Relaxed structures from a DFT study of S substituting for Co at the coincidence interface of B20 CoSi(001) with Ta-terminated WC-type TaN(0001)

They can include metastable forms and reference structures, such as a clean host or a free molecule. Learned potentials proposed many of the starting structures, and made any amorphous part.

A periodic cell (Co79N63SSi80Ta84), relaxed in r2SCAN with the first 74 atoms held:
307
Lattice="8.7644 0 0 -4.3822 17.5288 0 -0.3116 -1.0505 22.454" pbc="T T T"
Co 3.882 3.992 0.503
Co -0.502 4.121 0.508
Co 3.947 8.681 0.545
Co -0.561 8.758 0.528
Si 7.466 1.862 0.631
Si 3.067 6.29 0.577
Si -1.336 6.476 0.585
Si 2.982 1.716 0.663
Si 3.086 10.933 0.671
Si -1.466 11.014 0.71
Co -0.606 13.179 0.732
Co -0.593 17.106 0.742
Co 4.016 17.264 0.721
Co 4.055 13.082 0.756
Si 3.081 15.164 0.82
Si 1.692 13.062 0.906
Si -1.637 15.138 0.925
Si 1.684 17.248 0.906
Si 1.688 8.6 0.998
Si 1.69 4.043 1.128
Si 6.053 4.155 1.085
Co 0.833 6.434 1.306
Co 5.19 6.435 1.349
Si 6.054 8.641 1.275
Co 0.816 10.894 1.315
Co 5.2 1.917 1.366
Co 0.803 1.946 1.489
Co 0.853 15.151 1.524
Si -2.711 17.23 1.525
Co 5.17 10.843 1.577
Si -2.705 12.961 1.594
Co -3.662 15.147 1.78
N -0.018 4.941 19.437
N -0.019 -0.039 19.543
N 2.909 -0.026 19.532
N 5.828 0.007 19.532
N 7.292 2.448 19.5
N 1.429 2.474 19.473
N 4.379 2.505 19.486
N 2.913 4.954 19.464
N 5.825 4.983 19.461
N -1.473 7.415 19.494
N 1.437 7.44 19.463
N 4.38 7.473 19.518
N 0.001 9.927 19.483
N 2.921 9.933 19.542
N -2.922 9.959 19.544
N -1.463 12.439 19.6
N 1.44 12.474 19.552
N 4.381 12.469 19.633
N -2.93 14.991 19.624
N 0.008 15.025 19.561
N 2.909 14.967 19.618
Ta -1.467 4.138 20.834
Ta 2.89 1.722 20.862
Ta 2.886 6.648 20.875
Ta -1.422 9.074 20.869
Ta 4.372 -0.806 21.004
Ta 7.263 -0.847 20.96
Ta 0.023 1.628 21.005
Ta 5.803 1.726 21.044
Ta 1.437 4.118 21.017
Ta 4.364 4.226 20.956
Ta 0.008 6.552 20.969
Ta 5.821 6.644 21.05
Ta 1.441 9.048 21.025
Ta 4.381 9.159 21.033
Ta 0.008 11.543 21.02
Ta 2.894 11.606 20.99
Ta -1.439 14.159 20.99
Ta 1.46 -0.855 21.132
Ta 1.414 14.095 21.057
Ta -2.907 11.592 21.153
Ta 4.412 14.145 21.185
Co -1.395 5.434 2.609
Co 2.998 5.397 2.638
Co 7.346 0.993 2.73
Si 3.893 3.237 2.721
Si -0.527 3.275 2.726
Si -0.489 7.734 2.699
Si 3.86 7.711 2.709
Co 2.948 9.845 2.701
Co -1.386 9.895 2.741
Co 3.028 1.007 2.814
Si -0.466 12.106 2.866
Si 3.823 12.082 2.911
Co 2.939 14.162 2.882
Si -0.481 16.388 2.942
Co -1.385 14.209 2.979
Si 3.799 16.438 2.967
Si 0.857 5.485 3.445
Si 5.249 5.481 3.46
Si 0.843 9.901 3.522
Si 5.252 1.047 3.572
Si 0.834 1.072 3.629
Co 1.748 3.216 3.582
Co 6.121 3.209 3.568
Co 1.727 7.651 3.564
Co 6.123 7.656 3.56
Si 5.227 9.885 3.621
Si 0.85 14.222 3.708
Co -2.652 12.011 3.783
Co 1.708 12.002 3.78
Si -3.555 14.231 3.82
Co 1.717 16.347 3.804
Co -2.653 16.366 3.822
Co -0.46 4.174 4.82
Co 3.95 4.159 4.817
Si 3.049 6.312 4.84
Si -1.329 6.319 4.85
Co 3.904 8.549 4.875
Co -0.471 8.57 4.864
Co 3.939 -0.228 5.035
Co 8.282 -0.223 5.045
Si 3.053 1.911 4.956
Si 7.428 1.921 4.966
Si -1.328 10.694 5.041
Si 3.028 10.674 5.037
Co -0.468 12.912 5.083
Co 3.895 12.902 5.08
Si 3.024 15.047 5.145
Si -1.34 15.059 5.156
Si 1.684 4.125 5.655
Si 6.093 4.107 5.686
Co 0.789 6.365 5.713
Co 5.205 6.368 5.701
Si 1.668 8.503 5.73
Si 6.065 8.515 5.734
Co 0.8 1.973 5.802
Co 5.228 1.954 5.809
Si 1.648 -0.273 5.89
Co 0.786 10.717 5.908
Co 5.166 10.732 5.914
Si 1.665 12.848 5.939
Si 1.683 17.236 5.902
Si -2.715 12.857 5.951
Co -3.6 15.109 6.018
Co 0.8 15.091 5.998
Co 3.018 5.438 6.937
Si 3.901 3.289 6.999
Co -1.348 5.437 7.009
Co 2.987 1.057 7.102
Si -0.509 7.683 7.112
Si 3.866 7.669 7.084
Co 7.398 1.069 7.161
Si -0.458 3.333 7.151
Co -1.403 9.792 7.155
Co 2.964 9.778 7.152
Si -0.526 12.017 7.328
Si 3.852 12.013 7.344
Co -1.419 14.181 7.292
Co 2.973 14.169 7.282
Si -0.523 16.425 7.28
Si 3.853 16.437 7.35
Si 0.833 5.39 7.806
Si 5.304 5.491 7.778
Co 1.775 3.284 7.873
Co 1.689 7.572 7.937
Co 6.09 7.629 7.935
Si 5.24 1.121 7.953
Si 0.815 1.168 7.998
Co 6.209 3.239 7.999
Si 0.827 9.8 8.028
Si 5.231 9.835 8.031
Si 0.846 14.229 8.136
Co -2.678 16.446 8.141
Co 1.712 11.931 8.164
Co -2.658 11.962 8.197
Si -3.569 14.252 8.154
Co 1.74 16.38 8.167
Co 4.057 4.195 9.014
Si 3.066 6.289 9.198
Co 3.903 -0.124 9.327
Si 3.036 1.991 9.264
Si -1.353 6.347 9.267
Co 3.9 8.485 9.279
Co -0.488 8.48 9.37
Co 8.27 -0.154 9.527
Si 7.349 1.896 9.53
Co -0.494 12.947 9.482
Co 3.867 12.931 9.525
Si -1.365 15.169 9.597
Si 3.012 10.563 9.666
Si -1.355 10.682 9.738
Si 3.001 15.089 9.847
Si 2.205 4.203 10.017
Co 0.831 6.089 9.968
Co 5.135 6.287 10.014
Co 5.077 2.123 10.086
Co 0.857 2.303 10.076
Si 6.016 4.213 10.065
Si 1.713 8.248 10.114
Si 6.022 8.367 10.149
Si 5.982 -0.101 10.214
Si 1.743 0.031 10.162
Si -2.73 12.97 10.249
Co 0.824 10.5 10.296
Co 5.203 10.613 10.296
Si 1.629 12.786 10.252
Co 0.745 15.188 10.311
Co -3.517 15.255 10.325
S -0.201 4.21 10.448
Ta 2.878 1.589 12.148
Ta 4.329 4.147 12.12
Ta 2.891 6.67 12.12
Ta -0.038 6.726 12.242
Ta -1.449 9.229 12.227
Ta 4.338 9.153 12.248
Ta -1.458 14.176 12.245
Ta -0.057 1.535 12.267
Ta 5.841 1.602 12.318
Ta 1.394 4.109 12.332
Ta 5.847 6.664 12.294
Ta 2.93 11.644 12.259
Ta -0.001 11.75 12.31
Ta 4.358 14.081 12.331
Ta 2.929 16.571 12.283
Ta -0.015 16.686 12.286
Ta 7.231 4.064 12.415
Ta 1.474 9.244 12.396
Ta -2.937 11.665 12.443
Ta 1.478 14.176 12.42
Ta -2.981 16.607 12.438
N 1.425 2.418 13.715
N 4.348 2.454 13.681
N -0.05 5.001 13.749
N 2.896 4.975 13.661
N 5.789 4.967 13.722
N -1.477 7.522 13.735
N 1.434 7.48 13.715
N 4.37 7.478 13.719
N -0.026 -0.078 13.82
N 5.821 -0.079 13.77
N 2.896 -0.049 13.762
N 7.287 2.433 13.808
N -0.019 10.024 13.773
N 2.933 9.993 13.789
N 5.829 9.967 13.768
N -1.467 12.507 13.816
N 1.451 12.475 13.811
N -2.934 14.94 13.808
N -0.018 14.995 13.783
N 2.928 14.96 13.84
N 4.382 12.465 13.851
Ta 2.899 1.623 15.147
Ta 4.349 4.128 15.123
Ta 2.902 6.639 15.124
Ta -0.022 1.614 15.196
Ta 5.816 1.616 15.189
Ta 1.436 4.129 15.154
Ta 7.277 4.13 15.193
Ta -0.021 6.648 15.156
Ta 5.82 6.642 15.162
Ta 1.449 9.146 15.206
Ta 4.372 9.14 15.192
Ta -1.472 9.15 15.182
Ta 2.915 11.648 15.232
Ta -0.01 11.655 15.229
Ta -1.469 14.149 15.234
Ta -2.935 16.639 15.248
Ta -0.019 16.649 15.207
Ta 2.904 16.641 15.227
Ta -2.927 11.646 15.262
Ta 1.45 14.145 15.258
Ta 4.374 14.139 15.265
N 7.283 2.447 16.63
N 1.441 2.459 16.61
N 4.359 2.465 16.602
N -0.012 4.967 16.6
N 2.902 4.965 16.58
N 5.811 4.97 16.599
N -1.479 7.466 16.611
N 1.448 7.466 16.605
N 4.366 7.469 16.61
N -0.009 9.975 16.646
N -0.016 -0.053 16.672
N 2.905 -0.045 16.651
N 5.825 -0.046 16.657
N 2.917 9.974 16.657
N 5.829 9.971 16.661
N -1.471 12.481 16.696
N 1.454 12.476 16.688
N 4.374 12.477 16.712
N -2.933 14.974 16.709
N -0.014 14.983 16.686
N 2.915 14.975 16.704
Ta 2.905 1.631 18.048
Ta -1.482 4.128 18.034
Ta 1.445 4.131 18.048
Ta 4.364 4.138 18.037
Ta -0.014 6.625 18.047
Ta 2.909 6.63 18.032
Ta -0.018 1.621 18.083
Ta 5.824 1.632 18.084
Ta 5.824 6.635 18.066
Ta -1.473 9.127 18.066
Ta 1.455 9.13 18.086
Ta 4.375 9.136 18.1
Ta -0.007 11.636 18.119
Ta 2.916 11.637 18.131
Ta -1.468 14.146 18.148
Ta 1.451 14.147 18.146
Ta -2.935 16.65 18.145
Ta -0.013 16.663 18.11
Ta 2.907 16.65 18.119
Ta -2.93 11.64 18.163
Ta 4.375 14.142 18.187

A periodic cell (Co79N63SSi80Ta84), relaxed in r2SCAN with the first 74 atoms held:
307
Lattice="8.7644 0 0 -4.3822 17.5288 0 -0.3116 -1.0505 22.454" pbc="T T T"
Co 3.882 3.992 0.503
Co -0.502 4.121 0.508
Co 3.947 8.681 0.545
Co -0.561 8.758 0.528
Si 7.466 1.862 0.631
Si 3.067 6.29 0.577
Si -1.336 6.476 0.585
Si 2.982 1.716 0.663
Si 3.086 10.933 0.671
Si -1.466 11.014 0.71
Co -0.606 13.179 0.732
Co -0.593 17.106 0.742
Co 4.016 17.264 0.721
Co 4.055 13.082 0.756
Si 3.081 15.164 0.82
Si 1.692 13.062 0.906
Si -1.637 15.138 0.925
Si 1.684 17.248 0.906
Si 1.688 8.6 0.998
Si 1.69 4.043 1.128
Si 6.053 4.155 1.085
Co 0.833 6.434 1.306
Co 5.19 6.435 1.349
Si 6.054 8.641 1.275
Co 0.816 10.894 1.315
Co 5.2 1.917 1.366
Co 0.803 1.946 1.489
Co 0.853 15.151 1.524
Si -2.711 17.23 1.525
Co 5.17 10.843 1.577
Si -2.705 12.961 1.594
Co -3.662 15.147 1.78
N -0.018 4.941 19.437
N -0.019 -0.039 19.543
N 2.909 -0.026 19.532
N 5.828 0.007 19.532
N 7.292 2.448 19.5
N 1.429 2.474 19.473
N 4.379 2.505 19.486
N 2.913 4.954 19.464
N 5.825 4.983 19.461
N -1.473 7.415 19.494
N 1.437 7.44 19.463
N 4.38 7.473 19.518
N 0.001 9.927 19.483
N 2.921 9.933 19.542
N -2.922 9.959 19.544
N -1.463 12.439 19.6
N 1.44 12.474 19.552
N 4.381 12.469 19.633
N -2.93 14.991 19.624
N 0.008 15.025 19.561
N 2.909 14.967 19.618
Ta -1.467 4.138 20.834
Ta 2.89 1.722 20.862
Ta 2.886 6.648 20.875
Ta -1.422 9.074 20.869
Ta 4.372 -0.806 21.004
Ta 7.263 -0.847 20.96
Ta 0.023 1.628 21.005
Ta 5.803 1.726 21.044
Ta 1.437 4.118 21.017
Ta 4.364 4.226 20.956
Ta 0.008 6.552 20.969
Ta 5.821 6.644 21.05
Ta 1.441 9.048 21.025
Ta 4.381 9.159 21.033
Ta 0.008 11.543 21.02
Ta 2.894 11.606 20.99
Ta -1.439 14.159 20.99
Ta 1.46 -0.855 21.132
Ta 1.414 14.095 21.057
Ta -2.907 11.592 21.153
Ta 4.412 14.145 21.185
Co -1.414 5.436 2.611
Co 2.978 5.399 2.64
Co 7.328 0.989 2.727
Si 3.868 3.236 2.72
Si -0.546 3.273 2.721
Si -0.504 7.729 2.704
Si 3.845 7.706 2.713
Co 2.936 9.841 2.702
Co -1.397 9.891 2.744
Co 3.008 1.008 2.815
Si -0.479 12.099 2.867
Si 3.813 12.076 2.909
Co 2.928 14.157 2.879
Si -0.498 16.384 2.94
Co -1.398 14.206 2.98
Si 3.785 16.432 2.962
Si 0.835 5.482 3.45
Si 5.221 5.481 3.466
Si 0.827 9.895 3.528
Si 5.226 1.042 3.569
Si 0.813 1.07 3.628
Co 1.719 3.217 3.586
Co 6.094 3.212 3.559
Co 1.71 7.648 3.572
Co 6.103 7.652 3.566
Si 5.215 9.877 3.624
Si 0.834 14.215 3.705
Co -2.666 12.003 3.783
Co 1.695 11.996 3.775
Si -3.572 14.223 3.817
Co 1.698 16.343 3.795
Co -2.673 16.363 3.821
Co -0.495 4.163 4.814
Co 3.894 4.158 4.818
Si 7.383 1.907 4.945
Si -1.355 6.319 4.851
Si 3.018 6.31 4.854
Co 3.889 8.548 4.883
Co -0.495 8.56 4.873
Co 3.896 -0.233 5.032
Co 8.255 -0.227 5.039
Si 3.011 1.909 4.956
Si -1.351 10.682 5.048
Si 3.009 10.668 5.037
Co -0.49 12.906 5.08
Co 3.874 12.894 5.077
Si 2.996 15.037 5.138
Si -1.367 15.05 5.155
Si 1.63 4.124 5.675
Si 6.022 4.111 5.659
Co 0.758 6.362 5.72
Co 5.163 6.376 5.72
Si 1.637 8.5 5.735
Co 5.167 1.944 5.788
Co 0.765 1.971 5.816
Si 6.046 8.496 5.763
Co 0.761 10.715 5.912
Co 5.147 10.723 5.922
Si -2.739 12.848 5.949
Si 1.64 12.841 5.934
Si -2.764 17.244 5.89
Si 1.636 17.224 5.886
Co -3.628 15.096 6.01
Co 0.769 15.085 5.997
Co -1.433 5.428 6.945
Si 3.82 3.285 7.014
Co 2.952 5.434 6.958
Co 2.936 1.061 7.11
Co 7.331 1.054 7.13
Si -0.571 3.3 7.068
Si 3.849 7.67 7.099
Co 2.937 9.777 7.149
Si -0.568 7.636 7.165
Co -1.431 9.774 7.167
Si -0.555 12.012 7.329
Si 3.826 12.009 7.342
Co -1.45 14.172 7.289
Co 2.939 14.161 7.276
Si -0.564 16.418 7.28
Si 3.807 16.414 7.328
Si 0.78 5.449 7.834
Si 5.256 5.5 7.823
Si 5.15 1.108 7.935
Co 1.668 3.247 7.949
Co 6.061 3.242 7.881
Co 1.646 7.599 7.924
Si 0.78 1.123 7.979
Co 6.101 7.572 8.032
Si 0.788 9.799 8.031
Si 5.221 9.83 8.033
Si 0.81 14.221 8.134
Co -2.709 16.426 8.131
Co 1.678 11.931 8.163
Co -2.682 11.965 8.198
Si -3.6 14.251 8.151
Co 1.697 16.369 8.16
Co 3.952 4.203 9.036
Co -0.681 4.234 9.158
Si 3.015 6.324 9.183
Co 3.855 -0.134 9.333
Si 7.191 1.894 9.346
Si 2.945 2 9.349
Co 3.877 8.515 9.263
Co 8.22 -0.101 9.447
Co -0.536 8.49 9.398
Co 3.835 12.938 9.516
Co -0.528 12.954 9.489
Si -1.4 15.182 9.613
Si 2.986 10.588 9.657
Si -1.38 10.691 9.751
Si 2.965 15.088 9.84
Si -1.417 6.337 9.928
Si 5.944 4.208 10.021
Si 2.04 4.31 9.983
Co 0.872 6.19 10.015
Co 5.032 2.097 10.093
Co 5.006 6.323 10.08
Si 1.712 8.29 10.104
Si 5.951 -0.113 10.207
Si 1.651 0.043 10.163
Si 5.96 8.415 10.158
Co 0.803 10.502 10.301
Co 5.17 10.65 10.292
Si 1.6 12.786 10.251
Si -2.764 12.981 10.25
Co 0.717 15.184 10.315
Co -3.562 15.272 10.32
S 0.103 3.128 10.691
Ta 2.937 1.56 12.142
Ta 4.359 4.148 12.132
Ta 2.894 6.652 12.13
Ta -1.439 9.256 12.223
Ta -1.453 14.172 12.247
Ta -0.006 1.469 12.29
Ta 5.856 1.594 12.298
Ta 7.349 4.131 12.288
Ta -0.012 6.739 12.267
Ta 5.879 6.67 12.307
Ta 4.34 9.153 12.252
Ta 2.933 11.646 12.257
Ta 0.001 11.757 12.317
Ta 4.362 14.081 12.335
Ta 2.95 16.567 12.272
Ta 0.002 16.675 12.293
Ta 1.457 4.177 12.36
Ta 1.475 9.25 12.402
Ta -2.935 11.666 12.446
Ta 1.49 14.173 12.419
Ta -2.941 16.599 12.445
N 1.465 2.425 13.722
N 4.387 2.459 13.675
N 7.328 2.458 13.742
N -0.018 5.016 13.749
N 2.937 4.995 13.698
N 5.832 4.97 13.692
N -1.463 7.526 13.739
N 1.462 7.496 13.738
N 4.383 7.487 13.719
N -0.001 -0.098 13.834
N 2.92 -0.05 13.771
N 5.842 -0.074 13.764
N -0.013 10.031 13.778
N 2.941 9.998 13.79
N 5.838 9.972 13.772
N -1.461 12.509 13.82
N 1.457 12.478 13.814
N -2.925 14.934 13.817
N -0.007 14.993 13.785
N 2.938 14.961 13.839
N 4.388 12.465 13.853
Ta 2.922 1.626 15.149
Ta 4.382 4.133 15.117
Ta 2.923 6.647 15.134
Ta 0.001 1.619 15.185
Ta 5.843 1.623 15.173
Ta 1.463 4.134 15.162
Ta 7.301 4.136 15.155
Ta 5.838 6.646 15.161
Ta -0.002 6.657 15.165
Ta 4.383 9.145 15.193
Ta -1.464 9.155 15.185
Ta 1.459 9.152 15.211
Ta -0.004 11.659 15.232
Ta 2.921 11.65 15.234
Ta -1.46 14.15 15.237
Ta 2.918 16.642 15.227
Ta -0.001 16.652 15.21
Ta -2.921 11.648 15.264
Ta 1.459 14.147 15.259
Ta 4.382 14.139 15.268
Ta -2.921 16.636 15.253
N 1.456 2.46 16.607
N 4.379 2.467 16.597
N 7.298 2.454 16.613
N -0.002 4.967 16.596
N 2.92 4.968 16.584
N 5.831 4.969 16.588
N -1.47 7.469 16.613
N 1.459 7.47 16.611
N 4.378 7.472 16.613
N -0.004 9.977 16.649
N -0.005 -0.051 16.671
N 2.918 -0.043 16.653
N 5.838 -0.041 16.653
N 2.924 9.976 16.66
N 5.836 9.974 16.663
N -1.466 12.483 16.699
N 1.46 12.478 16.69
N 4.38 12.478 16.714
N -2.925 14.974 16.712
N -0.006 14.984 16.687
N 2.923 14.977 16.705
Ta 2.914 1.632 18.047
Ta -1.474 4.129 18.025
Ta 1.452 4.132 18.048
Ta 4.374 4.138 18.035
Ta -0.009 6.626 18.048
Ta 2.916 6.631 18.035
Ta -0.012 1.623 18.078
Ta 5.832 1.634 18.078
Ta 5.831 6.634 18.065
Ta -1.469 9.128 18.067
Ta 1.459 9.132 18.088
Ta 4.379 9.137 18.102
Ta -0.004 11.637 18.121
Ta 2.92 11.638 18.132
Ta -1.464 14.147 18.149
Ta 1.455 14.148 18.147
Ta -2.93 16.652 18.147
Ta -0.007 16.665 18.11
Ta 2.912 16.652 18.119
Ta -2.927 11.641 18.165
Ta 4.378 14.144 18.188

A periodic cell (Co79N63SSi80Ta84), relaxed in r2SCAN with the first 74 atoms held:
307
Lattice="8.7644 0 0 -4.3822 17.5288 0 -0.3116 -1.0505 22.454" pbc="T T T"
Co 3.882 3.992 0.503
Co -0.502 4.121 0.508
Co 3.947 8.681 0.545
Co -0.561 8.758 0.528
Si 7.466 1.862 0.631
Si 3.067 6.29 0.577
Si -1.336 6.476 0.585
Si 2.982 1.716 0.663
Si 3.086 10.933 0.671
Si -1.466 11.014 0.71
Co -0.606 13.179 0.732
Co -0.593 17.106 0.742
Co 4.016 17.264 0.721
Co 4.055 13.082 0.756
Si 3.081 15.164 0.82
Si 1.692 13.062 0.906
Si -1.637 15.138 0.925
Si 1.684 17.248 0.906
Si 1.688 8.6 0.998
Si 1.69 4.043 1.128
Si 6.053 4.155 1.085
Co 0.833 6.434 1.306
Co 5.19 6.435 1.349
Si 6.054 8.641 1.275
Co 0.816 10.894 1.315
Co 5.2 1.917 1.366
Co 0.803 1.946 1.489
Co 0.853 15.151 1.524
Si -2.711 17.23 1.525
Co 5.17 10.843 1.577
Si -2.705 12.961 1.594
Co -3.662 15.147 1.78
N -0.018 4.941 19.437
N -0.019 -0.039 19.543
N 2.909 -0.026 19.532
N 5.828 0.007 19.532
N 7.292 2.448 19.5
N 1.429 2.474 19.473
N 4.379 2.505 19.486
N 2.913 4.954 19.464
N 5.825 4.983 19.461
N -1.473 7.415 19.494
N 1.437 7.44 19.463
N 4.38 7.473 19.518
N 0.001 9.927 19.483
N 2.921 9.933 19.542
N -2.922 9.959 19.544
N -1.463 12.439 19.6
N 1.44 12.474 19.552
N 4.381 12.469 19.633
N -2.93 14.991 19.624
N 0.008 15.025 19.561
N 2.909 14.967 19.618
Ta -1.467 4.138 20.834
Ta 2.89 1.722 20.862
Ta 2.886 6.648 20.875
Ta -1.422 9.074 20.869
Ta 4.372 -0.806 21.004
Ta 7.263 -0.847 20.96
Ta 0.023 1.628 21.005
Ta 5.803 1.726 21.044
Ta 1.437 4.118 21.017
Ta 4.364 4.226 20.956
Ta 0.008 6.552 20.969
Ta 5.821 6.644 21.05
Ta 1.441 9.048 21.025
Ta 4.381 9.159 21.033
Ta 0.008 11.543 21.02
Ta 2.894 11.606 20.99
Ta -1.439 14.159 20.99
Ta 1.46 -0.855 21.132
Ta 1.414 14.095 21.057
Ta -2.907 11.592 21.153
Ta 4.412 14.145 21.185
Co -1.402 5.425 2.613
Co 2.992 5.386 2.643
Co 7.339 0.987 2.728
Si 3.884 3.229 2.729
Si -0.534 3.266 2.73
Si -0.496 7.714 2.707
Si 3.854 7.692 2.716
Co 2.946 9.826 2.7
Co -1.389 9.877 2.74
Co 3.025 1 2.821
Si -0.471 12.09 2.859
Si 3.82 12.07 2.904
Co 2.94 14.154 2.876
Si -0.484 16.383 2.941
Co -1.385 14.201 2.975
Si 3.797 16.434 2.961
Si 0.847 5.464 3.454
Si 5.238 5.462 3.47
Si 0.838 9.871 3.522
Si 5.244 1.038 3.578
Si 0.831 1.065 3.632
Co 1.741 3.201 3.599
Co 6.112 3.196 3.575
Co 1.723 7.622 3.575
Co 6.118 7.627 3.57
Si 5.223 9.856 3.617
Si 0.849 14.205 3.694
Co -2.654 11.986 3.774
Co 1.707 11.978 3.763
Si -3.556 14.216 3.812
Co 1.713 16.339 3.792
Co -2.653 16.356 3.825
Co -0.471 4.145 4.832
Co 3.933 4.138 4.836
Si -1.339 6.288 4.872
Si 3.038 6.281 4.862
Co -0.481 8.53 4.876
Co 3.909 8.517 4.886
Si 3.041 1.891 4.976
Si 7.414 1.895 4.964
Si -1.34 10.648 5.03
Si 3.027 10.64 5.024
Co -0.444 17.28 5.048
Co 3.91 17.289 5.036
Co -0.471 12.882 5.064
Co 3.891 12.876 5.066
Si -1.336 15.047 5.142
Si 3.03 15.036 5.123
Si 1.655 4.096 5.685
Si 6.067 4.08 5.696
Co 0.779 6.33 5.734
Co 5.188 6.337 5.734
Si 1.656 8.458 5.736
Co 0.783 1.943 5.826
Co 5.207 1.926 5.825
Si 6.059 8.46 5.762
Co 0.784 10.666 5.887
Co 5.162 10.688 5.909
Si -2.728 12.822 5.925
Si 1.665 12.807 5.913
Si -2.729 17.235 5.904
Si 1.684 17.209 5.893
Co -3.6 15.089 6.003
Co 0.807 15.069 5.971
Si 3.88 3.264 7.036
Co -1.387 5.39 6.992
Co 2.98 5.402 6.973
Co 2.997 1.029 7.129
Co 7.378 1.023 7.129
Si 3.866 7.624 7.112
Co 2.959 9.733 7.132
Si -0.522 3.268 7.154
Si -0.542 7.597 7.169
Co -1.414 9.727 7.158
Co -1.398 14.119 7.246
Co 2.972 14.148 7.235
Si -0.55 11.93 7.251
Si 3.838 11.979 7.323
Si -0.477 16.397 7.307
Si 3.87 16.434 7.36
Si 5.281 5.462 7.832
Co 1.723 3.237 7.887
Si 0.804 5.418 7.864
Co 1.678 7.554 7.943
Si 0.808 1.13 8.025
Si 5.26 1.1 7.986
Co 6.155 3.196 7.972
Co 6.122 7.536 8.03
Si 0.812 9.742 8.015
Si 5.225 9.785 8.017
Co -2.695 11.913 8.146
Co 1.712 11.861 8.124
Si 0.875 14.142 8.067
Si -3.638 14.196 8.101
Co -2.644 16.417 8.139
Co 1.785 16.312 8.222
Co 3.982 4.178 9.057
Si 3.021 6.257 9.239
Si 3.052 1.986 9.3
Co -0.519 4.186 9.331
Co 3.894 8.485 9.265
Co -0.509 12.768 9.347
Co 3.985 -0.167 9.375
Co -0.508 8.431 9.399
Si -1.575 14.834 9.353
Co 3.82 12.945 9.539
Co 8.319 -0.089 9.557
Si -1.384 10.589 9.666
Si 3 10.551 9.661
Si 7.429 2.119 9.938
Si 1.97 4.185 9.936
Si -1.373 6.279 9.902
Si 2.997 15.144 9.925
Si 6.005 4.233 10.019
Co 5.069 2.138 10.116
Co 0.955 2.194 10.146
Co 0.914 6.157 10.066
Co 5.034 6.298 10.079
Si 1.741 8.263 10.115
Si 1.812 -0.009 10.162
Si 6.113 0.042 10.189
Si 5.982 8.376 10.159
Si 1.595 12.63 10.237
Si -2.761 12.876 10.248
Co 0.793 10.452 10.291
Co 5.186 10.615 10.292
Co -3.51 15.202 10.32
S 0.059 15.313 10.647
Ta 4.342 4.165 12.109
Ta 2.898 6.662 12.137
Ta 2.893 1.625 12.171
Ta 7.328 4.088 12.246
Ta 4.33 9.149 12.247
Ta -1.443 9.256 12.22
Ta -0.012 1.564 12.296
Ta 5.863 1.648 12.342
Ta 1.412 4.163 12.306
Ta -0.022 6.701 12.273
Ta 5.87 6.671 12.302
Ta 2.929 11.631 12.27
Ta -0.019 11.77 12.293
Ta 4.331 14.092 12.327
Ta -1.515 14.195 12.264
Ta 1.458 14.222 12.309
Ta 2.949 16.63 12.323
Ta 1.461 9.246 12.405
Ta -2.992 16.625 12.448
Ta -0.014 16.797 12.389
Ta -2.959 11.653 12.461
N 1.447 2.446 13.714
N 4.363 2.482 13.687
N -0.031 5.019 13.732
N 2.91 4.992 13.665
N 5.832 4.97 13.677
N -1.471 7.532 13.736
N 1.451 7.496 13.731
N 4.377 7.488 13.721
N -0.019 -0.059 13.845
N 2.887 -0.026 13.796
N 5.85 -0.045 13.808
N 7.31 2.478 13.768
N -0.024 10.038 13.769
N 2.927 10 13.792
N 5.824 9.972 13.774
N -1.482 12.519 13.811
N 1.443 12.504 13.768
N 4.373 12.48 13.848
N -2.947 14.956 13.814
N -0.032 15.021 13.779
N 2.916 14.98 13.811
Ta 1.446 4.146 15.146
Ta 4.368 4.147 15.112
Ta 2.912 6.651 15.13
Ta -0.012 1.636 15.199
Ta 2.908 1.645 15.159
Ta 5.829 1.641 15.195
Ta 7.291 4.148 15.151
Ta -0.013 6.662 15.16
Ta 5.83 6.651 15.158
Ta 4.372 9.149 15.194
Ta -1.472 9.161 15.181
Ta 1.45 9.158 15.209
Ta -0.015 11.672 15.218
Ta 2.907 11.661 15.227
Ta -1.473 14.163 15.236
Ta 1.445 14.16 15.227
Ta -0.016 16.667 15.235
Ta 2.907 16.655 15.238
Ta -2.933 11.657 15.266
Ta 4.366 14.15 15.261
Ta -2.936 16.653 15.259
N 1.448 2.474 16.611
N 4.368 2.479 16.603
N 7.29 2.466 16.622
N -0.01 4.974 16.593
N 2.91 4.974 16.578
N 5.824 4.977 16.587
N -1.476 7.475 16.611
N 1.452 7.475 16.608
N 4.371 7.477 16.611
N -0.01 9.986 16.642
N -0.013 -0.042 16.678
N 2.906 -0.035 16.662
N 5.83 -0.032 16.666
N 2.915 9.983 16.656
N 5.829 9.979 16.661
N -1.472 12.49 16.694
N 1.45 12.49 16.676
N 4.37 12.486 16.71
N -2.936 14.981 16.71
N -0.011 14.989 16.682
N 2.909 14.981 16.698
Ta -1.478 4.135 18.026
Ta 1.448 4.138 18.046
Ta 4.369 4.145 18.035
Ta -0.013 6.63 18.046
Ta 2.912 6.634 18.033
Ta -0.016 1.629 18.082
Ta 2.908 1.638 18.052
Ta 5.827 1.64 18.085
Ta 5.827 6.638 18.064
Ta -1.473 9.132 18.066
Ta 1.455 9.135 18.087
Ta 4.375 9.14 18.101
Ta -0.008 11.642 18.115
Ta 2.914 11.642 18.128
Ta -1.468 14.15 18.148
Ta 1.451 14.151 18.14
Ta -0.012 16.668 18.116
Ta 2.908 16.655 18.122
Ta -2.931 11.644 18.163
Ta 4.373 14.146 18.186
Ta -2.935 16.655 18.15
